Relaxed structures: amorphous Ge21Sb10Se60Te9

A learned potential made each cell by melting and quenching, and DFT then relaxed it at 0 K.

A cell of the glass, with its volume free (Ge21Sb10Se60Te9), relaxed in r2SCAN+rVV10:
100
Lattice="14.6882 0 0 0 14.6882 0 0 0 14.6882" pbc="T T T"
Te 12.231 13.931 0.128
Se 6.565 2.775 0.321
Se 1.84 8.145 0.294
Se 7.602 9.438 0.389
Ge 12.371 6.593 0.476
Te 5.189 8.907 0.906
Se 0.485 3.195 1.013
Ge 9.077 5.233 1
Se 10.211 7.334 1.078
Sb 2.651 13.675 1.205
Ge 4.605 1.984 1.377
Te 2.96 6.1 1.439
Se 8.225 13.956 1.392
Te 10.508 3.126 1.682
Se 7.134 5.096 2.363
Ge 0.726 5.088 2.483
Ge 8.077 10.328 2.515
Se 10.34 10.984 2.536
Se 0.422 1.461 2.592
Se 13.559 6.567 2.559
Se 2.619 11.427 2.643
Se 4.521 0.05 2.756
Te 12.022 14.633 2.767
Se 3.901 3.636 2.924
Sb 5.595 7.108 3.036
Ge 9.844 13.267 3.051
Se 6.302 11.735 3.255
Se 8.878 2.233 3.431
Se 7.756 8.59 4.249
Se 14.573 9.756 4.27
Sb 2.226 2.194 4.371
Se 9.725 5.794 4.534
Ge 1.326 11.616 4.598
Se 0.986 4.492 4.761
Se 3.954 9.052 4.8
Ge 6.063 10.157 5.025
Se 0.288 13.706 5.058
Se 8.984 13.132 5.232
Se 12.169 3.024 5.618
Sb 9.536 3.407 5.658
Sb 11.918 6.373 5.7
Se 11.279 8.914 5.805
Sb 5.886 0.235 6.101
Se 5.063 2.73 6.138
Ge 9.562 0.563 6.311
Se 6.132 6.076 6.429
Ge 13.478 9.531 6.365
Sb 3.753 7.12 6.672
Se 2.446 11.273 6.674
Se 6.235 11.483 6.987
Se 14.466 7.657 7.568
Sb 0.634 12.979 7.569
Ge 12.489 1.914 7.679
Se 13.264 11.38 7.775
Se 11.364 14.529 7.826
Te 3.821 14.101 7.855
Se 7.654 0.52 7.964
Se 0.155 1.578 7.991
Se 10.946 5.876 8.117
Se 8.538 8.425 8.307
Ge 5.028 3.015 8.5
Ge 6.52 7.17 8.505
Se 4.551 8.494 8.705
Ge 7.593 10.517 8.721
Se 9.567 11.812 9.007
Se 3.478 4.734 9.051
Ge 12.659 7.155 9.068
Te 7.518 3.467 9.173
Se 4.363 1.085 9.721
Se 12.203 2.885 9.892
Ge 13.936 1.278 10.219
Se 12 9.068 10.342
Se 6.991 5.719 10.362
Se 13.304 13.671 10.591
Se 9.766 0.508 10.814
Se 6.378 10.665 10.801
Se 2.559 12.794 10.805
Se 6.412 13.013 10.777
Se 13.519 5.854 10.887
Ge 8.806 13.022 10.898
Se 1.116 8.788 11.264
Sb 4.199 4.764 11.623
Ge 13.586 8.061 11.782
Ge 0.638 13.694 11.849
Se 0.76 1.418 12.038
Se 4.512 7.261 12.199
Te 10.586 5.498 12.25
Se 1.725 4.996 12.588
Ge 2.213 7.29 12.783
Sb 2.787 11.182 12.893
Se 9.61 11.952 12.859
Se 8.954 1.142 12.951
Te 5.939 1.003 13.205
Se 8.354 4.945 13.436
Se 0.508 12.233 13.739
Se 12.249 4.527 13.962
Se 13.134 8.568 14.035
Se 3.396 1.568 14.066
Ge 9.699 13.898 14.227
Se 4.426 12.442 14.449

A cell of the glass, with its volume free (Ge21Sb10Se60Te9), relaxed in r2SCAN+rVV10:
100
Lattice="14.6027 0 0 0 14.6027 0 0 0 14.6027" pbc="T T T"
Sb 14.307 7.133 0.086
Se 8.978 10.458 0.601
Sb 11.038 14.345 0.551
Se 3.671 13.197 0.974
Se 0.576 14.238 1.02
Se 6.981 1.666 1.25
Se 10.72 2.351 1.199
Se 5.717 8.16 1.266
Se 1.739 9.211 1.324
Ge 6.238 3.88 1.452
Se 13.174 0.745 1.687
Sb 6.138 13.269 1.909
Ge 7.337 9.639 2.123
Se 12.501 9.415 2.16
Se 8.015 5.15 2.277
Sb 14.542 10.939 2.323
Se 3.996 4.312 2.369
Ge 9.014 1.519 2.577
Sb 3.133 0.446 2.701
Te 14.221 4.299 2.678
Se 9.518 13.819 2.721
Se 11.908 4.926 3.381
Sb 6.384 6.824 3.429
Se 6.257 11.235 3.48
Se 8.449 8.392 3.815
Te 10.973 10.653 3.987
Se 5.339 14.565 4.031
Se 1.456 13.705 4.321
Se 3.242 3.231 4.424
Te 12.668 12.745 4.417
Se 2.399 6.777 4.611
Se 9.052 2.42 4.795
Ge 1.237 4.624 4.766
Se 1.184 10.261 4.802
Ge 11.299 3.176 4.941
Se 13.114 1.631 5.164
Se 13.215 7.299 5.488
Ge 0.67 8.086 5.794
Te 5.851 4.43 5.959
Se 8.012 5.798 6.175
Se 5.153 8.537 6.231
Ge 14.036 11.328 6.182
Se 9.653 12.334 6.25
Ge 2.338 13.521 6.499
Se 4.343 12.252 6.672
Sb 7.526 11.028 6.892
Se 2.672 1.203 7.086
Se 11.367 4.109 7.139
Se 0.767 4.256 7.068
Ge 13.38 2.87 7.17
Sb 3.535 6.7 7.17
Te 12.408 9.638 7.333
Ge 6.976 7.555 7.389
Se 6.532 0.844 7.465
Se 0.61 12.58 7.848
Se 8.739 8.973 7.945
Se 1.604 8.322 7.957
Te 11.219 11.956 8.404
Ge 4.481 1.116 8.61
Ge 6.031 4.306 8.587
Se 10.113 0.648 8.667
Se 13.855 1.473 9.047
Ge 4.854 12.198 9.011
Se 8.239 3.823 9.193
Ge 7.964 1.466 9.3
Se 5.769 6.602 9.291
Se 7.19 12.103 9.253
Se 4.26 3.227 9.717
Se 12.963 7.184 9.715
Se 3.837 10.297 10.022
Ge 11.762 1.613 10.149
Se 4.074 14.077 10.269
Se 10.909 8.083 10.38
Se 11.274 3.88 10.661
Se 13.095 11.268 10.68
Se 0.85 4.742 10.809
Ge 13.169 5.317 11.175
Te 7.056 0.82 11.661
Se 9.668 11.56 11.814
Se 0.792 13.942 11.803
Se 7.19 8.588 11.913
Ge 5.15 9.815 11.951
Se 11.579 0.165 12.081
Ge 13.259 13.036 12.288
Sb 11.619 9.823 12.358
Se 14.585 8.534 12.528
Se 8.92 2.164 12.658
Te 8.208 4.677 12.894
Ge 1.191 3.917 13.017
Se 3.648 8.352 13.006
Ge 7.976 10.539 13.058
Se 5.924 11.761 13.103
Se 2.83 2.178 13.19
Se 12.503 5.668 13.424
Sb 1.813 10.123 13.502
Ge 0.844 0.905 13.586
Se 13.86 2.682 13.638
Te 5.626 4.535 13.575
Se 12.849 11.903 14.327
Se 1.869 5.633 14.487

A cell of the glass, with its volume free (Ge21Sb10Se60Te9), relaxed in r2SCAN+rVV10:
100
Lattice="14.663 0 0 0 14.663 0 0 0 14.663" pbc="T T T"
Te 1.593 9.968 0.019
Se 6.494 10.821 0.096
Se 7.003 0.059 0.459
Te 14.024 12.806 0.67
Ge 7.834 6.26 0.792
Se 9.858 7.455 1.086
Se 8.229 3.923 1.195
Se 9.926 12.444 1.187
Se 13.766 1.749 1.262
Te 0.976 7.891 1.675
Se 6.032 7.153 2.039
Te 4.425 13.028 1.987
Se 2.949 0.44 2.168
Sb 4.863 2.207 2.266
Se 13.815 5.436 3.124
Ge 13.702 3.11 3.199
Se 3.302 4.103 3.226
Se 8.266 10.165 3.31
Se 1.199 11.211 3.509
Se 12.193 9.221 3.766
Ge 7.191 8.118 3.866
Se 3.742 8.44 4.09
Se 13.187 13.618 4.091
Se 4.943 12.237 4.344
Se 11.719 2.409 4.367
Ge 10.019 9.108 4.538
Se 8.344 0.63 4.732
Se 0.648 2.128 4.706
Se 9.047 6.912 4.74
Ge 3.176 10.67 4.691
Se 6.78 4.123 4.872
Ge 13.336 0.992 5.348
Ge 4.424 3.855 5.29
Ge 0.228 12.456 5.292
Se 0.586 7.925 5.55
Se 5.568 8.336 5.577
Sb 14.484 5.477 5.714
Te 8.147 13.044 5.932
Se 4.511 1.574 6.016
Ge 6.855 2.006 5.965
Ge 12.933 8.529 6.116
Se 1.845 14.057 6.078
Se 3.324 5.519 6.592
Se 12.13 5.988 6.578
Sb 11.428 12.017 6.598
Se 9.941 9.877 6.79
Se 2.797 10.424 7.031
Se 13.91 11.136 7.029
Se 13.04 0.544 7.656
Ge 2.89 12.674 7.694
Se 5.19 13.234 8.063
Sb 9.924 2.799 8.25
Sb 7.235 5.7 8.177
Se 7.356 2.179 8.274
Te 8.915 13.895 8.48
Te 14.093 2.688 8.554
Se 7.239 8.221 8.873
Ge 3.536 5.638 8.989
Te 13.041 7.812 8.989
Se 10.831 12.241 9.133
Sb 2.115 2.12 9.259
Se 3.22 7.923 9.434
Se 9.408 5.057 9.475
Se 1.692 12.65 9.743
Se 5.059 14.645 9.934
Se 5.517 4.857 10.02
Se 1.746 4.555 10.126
Sb 10.441 9.084 10.242
Se 10.633 1.331 10.298
Se 12.855 9.94 10.554
Sb 5.458 8.157 10.787
Se 5.557 10.8 10.762
Ge 3.157 13.877 11.144
Sb 13.168 5.975 11.219
Se 2.204 1.301 11.751
Se 10.753 6.928 11.924
Se 7.614 2.574 12.055
Se 13.573 2.227 12.239
Se 8.511 13.316 12.212
Sb 11.06 3.007 12.268
Se 0.164 7.575 12.321
Se 11.792 12.889 12.313
Se 8.976 9.829 12.444
Te 14.37 12.619 12.572
Ge 4.833 10.936 13.002
Se 6.876 6.047 13.289
Se 3.413 12.854 13.31
Ge 8.438 0.77 13.358
Se 3.747 8.914 13.607
Ge 10.428 8.522 13.72
Ge 6.798 3.76 13.969
Se 10.547 1.361 14.208
Ge 14.088 3.342 14.237
Se 1.544 4.382 14.286
Se 4.656 2.88 14.416
Ge 0.2 6.359 14.368
Ge 7.99 12.647 14.44
Se 12.399 9.555 14.467
Ge 11.746 11.848 14.451
Se 12.693 5.254 14.554

A cell of the glass, with its volume free (Ge21Sb10Se60Te9), relaxed in r2SCAN+rVV10:
100
Lattice="14.6465 0 0 0 14.6465 0 0 0 14.6465" pbc="T T T"
Ge 11.172 7.655 0.001
Se 9.54 13.34 0.018
Se 6.016 0.639 0.197
Ge 9.436 4.613 0.288
Se 13.325 12.205 0.29
Te 7.608 6.446 0.689
Te 9.61 10.875 0.74
Ge 11.719 13.878 0.673
Te 1.209 5.368 0.866
Se 0.974 0.823 1.077
Se 13.209 7.879 1.188
Ge 5.512 13.162 1.21
Sb 13.432 2.274 1.437
Se 3.651 3.453 1.789
Se 9.673 7.841 1.816
Se 3.188 13.321 1.839
Ge 5.382 1.857 2.173
Se 10.557 3.862 2.273
Sb 9.094 1.638 2.405
Te 3.527 7.225 2.416
Te 1.589 9.178 2.796
Ge 8.097 11.115 2.812
Se 6.261 9.601 2.902
Se 7.124 3.208 2.958
Se 7.053 13.3 3.023
Se 12.064 14.457 2.987
Sb 14.25 12.901 3.207
Se 12.981 10.666 3.605
Se 4.383 0.719 4.034
Ge 2.955 2.671 3.982
Se 2.761 10.959 4.168
Se 0.789 2.005 4.298
Te 0.188 6.026 4.651
Ge 2.77 6.315 4.782
Se 9.215 10.593 4.825
Te 9.601 0.747 5.099
Se 12.418 3.244 5.077
Te 8.099 6.129 5.162
Se 3.873 4.307 5.511
Sb 6.865 9.661 5.457
Se 10.53 6.612 5.689
Ge 13.506 11.012 5.904
Se 5.845 12.089 5.868
Se 14.397 13.17 5.866
Te 7.235 1.545 6.286
Ge 2.44 9.864 6.27
Sb 14.535 3.861 6.445
Se 3.754 7.858 6.377
Se 0.211 9.173 6.612
Sb 10.836 4.303 6.874
Se 7.012 6.604 7.394
Se 11.66 10.72 7.373
Se 9.146 12.898 7.75
Se 11.977 0.958 7.893
Ge 5.139 11.699 8.065
Se 12.823 5.099 8.226
Se 2.8 11.261 8.164
Ge 7.491 14.507 8.314
Se 2.998 2.532 8.729
Sb 6.629 4.427 8.818
Sb 12.585 8.734 8.786
Se 1.273 5.935 8.944
Se 6.269 9.906 9.141
Se 0.823 14.059 9.105
Ge 10.444 14.322 9.18
Se 5.404 13.76 9.25
Se 2.12 8.001 9.611
Ge 13.418 0.435 9.716
Se 10.187 8.096 9.656
Ge 2.982 4.582 9.936
Se 4.902 5.945 9.981
Se 8.645 0.91 10.123
Ge 1.704 1.267 10.301
Se 13.753 10.296 10.54
Se 8.402 5.037 10.639
Se 14.3 2.303 10.905
Se 11.942 13.593 10.876
Ge 7.029 10.777 11.226
Se 9.218 11.676 11.245
Se 5.807 2.248 11.336
Ge 0.512 8.543 11.31
Ge 9.72 9.368 11.57
Se 14.012 6.568 12.03
Se 2.919 0.343 12.098
Se 2.211 4.242 12.134
Ge 7.199 3.897 12.332
Se 7.538 8.704 12.301
Se 5.428 12.199 12.307
Se 11.524 9.422 13.109
Sb 3.986 2.596 13.172
Se 10.946 5.657 13.424
Se 1.479 9.179 13.407
Se 8.803 2.728 13.668
Se 5.725 5.055 13.737
Sb 0.439 13.931 13.728
Se 12.151 1.198 14.07
Ge 0.135 7.36 14.134
Se 14.138 4.007 14.216
Se 5.712 11.237 14.47
Se 2.309 12.236 14.571

A cell of the glass, with its volume free (Ge21Sb10Se60Te9), relaxed in r2SCAN+rVV10:
100
Lattice="14.6352 0 0 0 14.6352 0 0 0 14.6352" pbc="T T T"
Se 10.71 5.413 0.005
Sb 13.281 5.722 0.144
Ge 8.092 14.289 0.08
Ge 11.62 14.032 0.67
Se 8.657 8.592 0.812
Ge 1.573 9.922 1.032
Se 6.381 1.179 1.113
Te 8.191 11.944 1.227
Te 5.277 10.034 1.647
Sb 4.441 13.946 1.6
Se 1.44 7.668 1.743
Se 12.217 8.731 1.696
Te 5.034 6.885 1.89
Se 10.712 12.191 1.856
Sb 10.316 6.943 2.063
Se 13.032 0.347 2.296
Se 4.483 4.302 2.488
Se 2.148 4.377 2.474
Sb 11.137 2.196 2.829
Se 13.428 5.344 2.774
Te 8.162 4.086 2.889
Ge 13.979 7.666 2.889
Se 1.589 11.389 2.889
Se 2.977 0.758 3.201
Ge 7.531 1.629 3.228
Se 9.45 0.336 3.588
Se 8.296 8.661 4.308
Ge 3.247 10.354 4.315
Se 4.897 12.139 4.519
Se 0.385 1.697 4.607
Ge 1.621 3.74 4.718
Se 4.036 8.235 4.665
Sb 12.809 10.696 4.672
Se 14.244 8.532 5.089
Se 6.444 0.867 5.218
Ge 4.101 1.229 5.214
Se 11.396 2.478 5.458
Sb 8.501 3.924 5.799
Se 8.351 12.272 5.878
Se 3.59 3.403 6.015
Se 10.248 5.827 6.09
Sb 6.857 10.099 6.051
Ge 13.626 2.797 6.152
Se 0.097 4.914 6.206
Ge 8.315 7.214 6.188
Se 11.648 13.562 6.228
Se 6.577 5.609 6.293
Te 14.101 12.633 6.281
Se 2.052 10.962 6.422
Ge 3.871 12.437 6.68
Se 11.462 9.823 6.818
Se 3.341 0.05 7.151
Ge 10.251 11.896 7.211
Se 3.582 7.783 7.708
Se 7.995 8.72 7.968
Ge 13.826 10.144 8.078
Se 13.467 1.674 8.232
Se 5.173 11.53 8.506
Se 9.396 2.205 8.724
Se 5.668 3.494 9.129
Se 2.354 6.299 9.183
Sb 11.135 4.091 9.337
Ge 4.165 9.48 9.322
Sb 1.057 2.459 9.375
Te 12.896 7.583 9.372
Se 9.502 12.069 9.457
Ge 7.894 3.547 9.978
Se 9.052 5.578 10.023
Se 10.672 8.48 10.063
Se 13.302 11.478 10.051
Se 2.012 9.956 10.259
Se 0.097 4.608 10.477
Se 5.756 6.523 10.6
Ge 11.145 10.787 10.615
Se 4.305 0.502 10.693
Ge 1.656 7.724 10.947
Te 5.893 8.983 11.235
Ge 5.222 2.61 11.311
Se 0.225 1.126 11.445
Se 13.992 7.718 11.671
Se 11.397 3.325 11.819
Ge 13.727 3.122 12.055
Se 1.696 12.723 12.055
Se 7.408 2.85 12.21
Se 3.559 3.76 12.483
Se 7.325 14.036 12.494
Ge 4.542 5.946 12.585
Ge 3.6 13.988 12.646
Se 2.495 7.098 13.062
Se 9.353 8.664 13.223
Te 10.818 10.872 13.177
Te 5.575 12.331 13.224
Se 12.736 13.639 13.228
Se 6.162 6.378 14.244
Se 14.372 10.457 14.295
Sb 0.4 12.966 14.289
Se 14.13 3.287 14.375
Se 3.584 10.226 14.405
Se 3.066 0.716 14.506
Se 10.034 1 14.491

A cell of the glass, with its volume free (Ge21Sb10Se60Te9), relaxed in r2SCAN+rVV10:
100
Lattice="14.6079 0 0 0 14.6079 0 0 0 14.6079" pbc="T T T"
Te 14.274 11.29 0.097
Se 7.431 6.509 0.262
Se 4.171 12.198 0.265
Se 2.504 4.377 0.796
Ge 10.701 11.758 0.885
Se 12.317 10.02 1.14
Sb 4.676 9.734 1.164
Sb 9.105 4.508 1.317
Se 7.579 14.24 1.312
Se 13.962 6.837 1.485
Se 2.165 9.287 1.801
Ge 5.38 13.438 1.842
Se 11.842 13.646 1.752
Se 13.766 2.875 1.863
Ge 0.455 4.842 1.987
Se 8.981 10.818 2.22
Se 4.028 0.76 2.288
Te 6.358 3.9 2.252
Se 10.065 2.214 2.399
Ge 11.875 3.535 3.156
Se 10.809 5.686 3.17
Ge 8.125 12.839 3.155
Se 4.309 6.961 3.284
Te 12.844 12.103 3.596
Se 5.921 12.235 3.848
Ge 6.252 5.796 3.965
Se 8.04 7.383 4.054
Se 1.118 5.135 4.268
Te 0.317 7.588 4.257
Se 2.253 12.547 4.257
Ge 3.289 0.075 4.418
Se 6.829 1.453 4.662
Se 13.404 14.305 4.835
Se 1.688 1.792 4.888
Te 11.127 9.066 4.876
Se 9.633 13.469 4.883
Te 4.279 8.845 4.981
Se 12.135 3.042 5.473
Sb 9.572 3.519 5.638
Sb 12.372 6.685 5.791
Ge 0.58 13.141 5.843
Ge 5.149 0.506 6.061
Ge 8.183 0.24 6.167
Se 6.271 5.115 6.262
Ge 7.958 6.793 6.364
Se 14.383 10.963 6.439
Te 2.105 8.136 6.519
Se 10.517 10.268 7.006
Ge 2.137 1.57 7.217
Se 9.906 5.675 7.261
Se 6.515 13.606 7.334
Se 9.331 1.762 7.584
Se 4.387 2.173 7.552
Se 7.358 8.658 7.649
Te 1.954 5.2 7.722
Ge 12.468 11.423 7.815
Se 1.517 13.962 7.848
Se 11.846 13.695 7.887
Se 13.169 7.86 7.957
Se 0.836 2.987 8.542
Se 4.488 11.301 8.708
Sb 13.504 5.729 9.426
Sb 9.193 8.404 9.507
Sb 2.463 9.957 9.697
Se 4.074 7.88 9.957
Se 12.888 10.512 10.01
Ge 2.481 6.146 10.128
Se 8.786 10.956 10.064
Se 13.407 1.303 10.183
Se 6.712 2.489 10.418
Se 3.358 0.155 10.529
Sb 11.744 13.945 10.502
Se 10.424 3.852 10.656
Ge 4.353 12.599 10.696
Se 11.256 6.038 10.815
Se 0.507 7.266 10.85
Se 13.836 12.472 10.87
Se 7.498 6.976 10.991
Ge 5.386 0.854 11.51
Se 3.311 4.348 11.553
Se 6.429 13.33 11.649
Se 2.856 11.265 11.94
Ge 13.662 2.006 12.422
Ge 9.178 10.662 12.387
Sb 6.44 3.9 12.596
Te 13.955 4.603 12.586
Se 10.374 8.661 12.859
Ge 10.499 3.26 12.985
Ge 8.087 7.899 13.088
Se 0.173 9.48 13.056
Ge 1.691 3.708 13.249
Se 1.158 1.377 13.336
Se 7.066 10.075 13.276
Se 10.24 12.563 13.299
Se 11.711 1.256 13.551
Se 4.939 1.964 13.583
Se 4.326 8.343 13.646
Se 8.387 2.575 13.88
Se 11.171 5.054 14.33
Sb 1.789 7.755 14.387
